Relaxed structures: Fm-3m Cu(100) on I4/mmm Bi2O2Te(103)

11 cells of Cu(100) on 2 of Bi2O2Te(103), with [012] along [010]; the film is strained by +1.8% and −2.8% in the plane and +0.9% along its normal. The learned potential PET-MAD placed the film on the substrate, for up to three pairs of terminations. DFT then relaxed up to 6 Å on each side of the interface, with the rest of the substrate held and the rest of the film rigid, and the same atoms of each slab alone.

The interface (Bi32Cu77O32Te16), relaxed in r2SCAN+rVV10:
157
Lattice="-7.9593 0 0 -1.9898 -8.714 0 0 0 48" pbc="T T F"
O -7.971 -2.108 6.996
O -3.992 -2.108 6.996
Bi -7.969 -4.294 7.513
Bi -3.989 -4.294 7.513
Te -5.976 -6.988 7.617
Te -1.997 -6.988 7.617
Bi -6.002 -1.264 7.771
Bi -2.023 -1.264 7.771
O -5.979 -3.429 8.299
O -1.999 -3.429 8.299
O -7.963 -4.678 9.712
O -3.983 -4.678 9.712
Bi -7.957 -6.981 10.158
Bi -3.977 -6.981 10.158
Te -7.951 -1.047 10.399
Te -3.972 -1.047 10.399
Bi -5.972 -3.879 10.652
Bi -1.993 -3.879 10.652
O -5.968 -6.049 11.16
O -1.988 -6.049 11.16
O -7.959 -7.472 12.581
O -3.98 -7.472 12.581
Bi -5.97 -1.016 13.188
Bi -1.99 -1.016 13.188
Te -7.959 -3.796 13.306
Te -3.98 -3.796 13.306
Bi -5.97 -6.577 13.423
Bi -1.99 -6.577 13.423
O -7.959 -0.121 14.03
O -3.98 -0.121 14.03
O -5.97 -1.484 15.48
O -1.99 -1.484 15.48
Bi -5.97 -3.743 16.088
Bi -1.99 -3.743 16.088
Te -7.959 -6.523 16.205
Te -3.98 -6.523 16.205
Bi -7.959 -0.589 16.322
Bi -3.98 -0.589 16.322
O -7.959 -2.847 16.93
O -3.98 -2.847 16.93
O -5.97 -4.21 18.379
O -1.99 -4.21 18.379
Bi -5.97 -6.469 18.987
Bi -1.99 -6.469 18.987
Te -5.97 -0.535 19.104
Te -1.99 -0.535 19.104
Bi -7.959 -3.315 19.221
Bi -3.98 -3.315 19.221
O -7.959 -5.574 19.829
O -3.98 -5.574 19.829
O -5.97 -6.937 21.278
O -1.99 -6.937 21.278
Bi -7.959 -0.481 21.886
Bi -3.98 -0.481 21.886
Te -5.969 -3.261 22.003
Te -1.99 -3.261 22.003
Bi -7.959 -6.042 22.12
Bi -3.98 -6.042 22.12
O -7.959 -8.3 22.728
O -3.98 -8.3 22.728
O -7.965 -0.905 24.185
O -3.979 -0.888 24.175
Bi -7.945 -3.171 24.832
Bi -3.996 -3.153 24.755
Te -5.974 -5.996 24.873
Te -1.98 -6.01 24.932
Bi -7.942 -8.709 25
Bi -1.985 -0.028 24.966
O -5.973 -2.254 25.524
O -1.984 -2.262 25.539
O -3.999 -3.589 26.99
O -7.93 -3.559 27.13
Bi -3.972 -5.84 27.55
Te -6.021 -8.689 27.864
Bi -5.916 -2.701 27.936
Bi -2.029 -2.699 27.902
Bi -7.939 -5.792 27.954
Te -2.096 -8.622 28.322
O -5.821 -4.952 28.416
O -2.101 -4.884 28.4
Cu -4.001 -7.698 30.266
Cu -4.976 -5.296 30.329
Cu -6.36 -8.435 30.383
Cu -1.636 -6.93 30.382
Cu -2.573 -4.503 30.36
Cu -3.498 -2.11 30.444
Cu -1.083 -1.374 30.42
Cu -6.673 -0.598 30.435
Cu -8.133 -3.721 30.519
Cu -7.323 -6.073 30.551
Cu -5.811 -2.928 30.62
Cu -3.318 -6.114 32.107
Cu -2.386 -8.453 32.208
Cu -7.985 -7.698 32.225
Cu -5.614 -6.899 32.166
Cu -8.954 -5.319 32.216
Cu -4.163 -3.766 32.191
Cu -1.855 -2.917 32.174
Cu -5.077 -1.295 32.234
Cu -2.722 -0.519 32.181
Cu -6.535 -4.543 32.284
Cu -7.451 -2.116 32.254
Cu -6.341 -8.466 34.016
Cu -4.007 -7.67 34.007
Cu -1.675 -6.882 34.001
Cu -7.27 -6.115 34.015
Cu -4.902 -5.321 34.011
Cu -2.574 -4.51 33.996
Cu -8.187 -3.724 34.003
Cu -5.801 -2.927 34.009
Cu -3.466 -2.131 33.994
Cu -1.125 -1.337 34.002
Cu -6.727 -0.542 34.023
Cu -2.382 -8.472 35.814
Cu -7.99 -7.68 35.814
Cu -5.638 -6.888 35.814
Cu -3.287 -6.096 35.814
Cu -8.894 -5.303 35.814
Cu -6.543 -4.511 35.814
Cu -4.191 -3.719 35.814
Cu -1.84 -2.927 35.814
Cu -7.447 -2.135 35.814
Cu -5.096 -1.343 35.814
Cu -2.744 -0.55 35.814
Cu -6.361 -8.472 37.584
Cu -4.01 -7.68 37.584
Cu -1.658 -6.888 37.584
Cu -7.266 -6.095 37.584
Cu -4.914 -5.303 37.584
Cu -2.563 -4.511 37.584
Cu -8.17 -3.719 37.584
Cu -5.819 -2.927 37.584
Cu -3.467 -2.135 37.584
Cu -1.115 -1.342 37.584
Cu -6.723 -0.55 37.584
Cu -2.383 -8.473 39.376
Cu -7.99 -7.681 39.376
Cu -5.639 -6.888 39.376
Cu -3.287 -6.096 39.376
Cu -8.895 -5.304 39.376
Cu -6.543 -4.512 39.376
Cu -4.192 -3.72 39.376
Cu -1.84 -2.927 39.376
Cu -7.448 -2.135 39.376
Cu -5.096 -1.343 39.376
Cu -2.745 -0.551 39.376
Cu -6.363 -8.472 41.109
Cu -4.011 -7.68 41.109
Cu -1.659 -6.888 41.109
Cu -7.267 -6.096 41.109
Cu -4.916 -5.304 41.109
Cu -2.564 -4.511 41.109
Cu -8.172 -3.719 41.109
Cu -5.82 -2.927 41.109
Cu -3.469 -2.135 41.109
Cu -1.117 -1.343 41.109
Cu -6.725 -0.55 41.109

The strained slab of Fm-3m Cu(100) alone (Cu77), relaxed in r2SCAN+rVV10:
77
Lattice="-7.9593 0 0 -1.9898 -8.714 0 0 0 24" pbc="T T F"
Cu -6.355 -8.448 6.651
Cu -4.004 -7.654 6.652
Cu -1.652 -6.863 6.651
Cu -7.26 -6.071 6.651
Cu -4.909 -5.278 6.652
Cu -2.557 -4.487 6.651
Cu -8.165 -3.694 6.651
Cu -5.813 -2.901 6.651
Cu -3.461 -2.111 6.651
Cu -1.11 -1.317 6.652
Cu -6.718 -0.526 6.651
Cu -2.376 -8.447 8.393
Cu -7.984 -7.655 8.392
Cu -5.632 -6.863 8.392
Cu -3.28 -6.07 8.393
Cu -8.888 -5.279 8.392
Cu -6.537 -4.486 8.392
Cu -4.185 -3.694 8.392
Cu -1.833 -2.902 8.392
Cu -7.441 -2.11 8.392
Cu -5.089 -1.318 8.392
Cu -2.738 -0.526 8.392
Cu -6.355 -8.447 10.192
Cu -4.004 -7.655 10.192
Cu -1.652 -6.862 10.192
Cu -7.26 -6.071 10.192
Cu -4.909 -5.279 10.192
Cu -2.557 -4.486 10.192
Cu -8.164 -3.695 10.192
Cu -5.813 -2.902 10.192
Cu -3.461 -2.11 10.192
Cu -1.11 -1.318 10.192
Cu -6.717 -0.525 10.192
Cu -2.376 -8.447 12.001
Cu -7.984 -7.655 12.001
Cu -5.632 -6.863 12.001
Cu -3.28 -6.071 12.001
Cu -8.888 -5.279 12.001
Cu -6.536 -4.486 12.001
Cu -4.185 -3.694 12.001
Cu -1.833 -2.902 12.001
Cu -7.441 -2.11 12.001
Cu -5.089 -1.318 12.001
Cu -2.738 -0.525 12.001
Cu -6.355 -8.447 13.771
Cu -4.003 -7.655 13.771
Cu -1.652 -6.863 13.771
Cu -7.259 -6.071 13.771
Cu -4.908 -5.278 13.771
Cu -2.556 -4.486 13.771
Cu -8.164 -3.694 13.771
Cu -5.812 -2.902 13.771
Cu -3.461 -2.11 13.771
Cu -1.109 -1.317 13.771
Cu -6.717 -0.525 13.771
Cu -2.376 -8.448 15.562
Cu -7.984 -7.656 15.562
Cu -5.632 -6.864 15.562
Cu -3.281 -6.071 15.562
Cu -8.889 -5.279 15.562
Cu -6.537 -4.487 15.562
Cu -4.185 -3.695 15.562
Cu -1.834 -2.903 15.562
Cu -7.441 -2.11 15.562
Cu -5.09 -1.318 15.562
Cu -2.738 -0.526 15.562
Cu -6.356 -8.447 17.296
Cu -4.005 -7.655 17.296
Cu -1.653 -6.863 17.296
Cu -7.261 -6.071 17.296
Cu -4.909 -5.279 17.296
Cu -2.558 -4.486 17.296
Cu -8.165 -3.694 17.296
Cu -5.814 -2.902 17.296
Cu -3.462 -2.11 17.296
Cu -1.11 -1.318 17.296
Cu -6.718 -0.526 17.296
